Monoclinic Sc3AsOS2 from first principles

This crystal was built from La3NOS2 (C2/m; itself a constructed crystal) by replacing N by As, then replacing La by Sc.

How was it computed?
r2SCAN: meta-GGA DFT (VASP), gave the structure
HSE06: hybrid DFT (VASP), at the r2SCAN geometry
PBEsol: plane-wave DFT (VASP), relaxed for itself

Computing times, on virtual CPUs of a shared Intel Xeon server
Method | k-points | One run
r2SCAN (VASP) | 8×8×4 | 3 min on 16 CPUs
PBEsol (VASP) | 8×8×4 | 2.8 min on 8 CPUs
HSE06 (VASP) | 4×4×2 | 26 min on 16 CPUs
One run is the wall time to compute the 14-atom cell from scratch, at fixed geometry with those k-points, plus any analysis of its bands, orbitals and charges, which differs between methods.

The cell's proportions changed by 34% as it relaxed. The formation energy's elemental references include the S8 molecule. The density of states is a broadened average over interpolated bands, and can be 20% or more from the value at the Fermi level itself.

Where are the atoms?
data_Sc3AsOS2
_symmetry_space_group_name_H-M 'C2/m'
_symmetry_Int_Tables_number 12
_cell_length_a 16.9
_cell_length_b 3.641
_cell_length_c 9.254
_cell_angle_alpha 90
_cell_angle_beta 107.91
_cell_angle_gamma 90
loop_
_atom_site_label
_atom_site_fract_x
_atom_site_fract_y
_atom_site_fract_z
As1 0.0846 0 0.7424
O1 0.5411 0 0.1421
S1 0.1948 0 0.1454
S2 0.3415 0 0.534
Sc1 0.0711 0 0.2701
Sc2 0.2215 0 0.6717
Sc3 0.4104 0 0.047

What does the calculation predict?
Method | Band gap (eV) | Formation energy (eV/atom) | Volume per atom (Å³) | Density of states within 0.4 eV of E_F (states/eV per atom)
r2SCAN | 0.26 | −2.269 | 19.35 | n/a
HSE06 | 0.62 | n/a | n/a | n/a
PBEsol | 0.00 | −2.053 | 18.60 | 0.25

The r2SCAN gap is so narrow that the bands may be crossed or inverted.

What is known of its stability?
At 0 K, the machine-learned potential MACE-MPA-0 finds no imaginary vibration in a supercell of 28 atoms.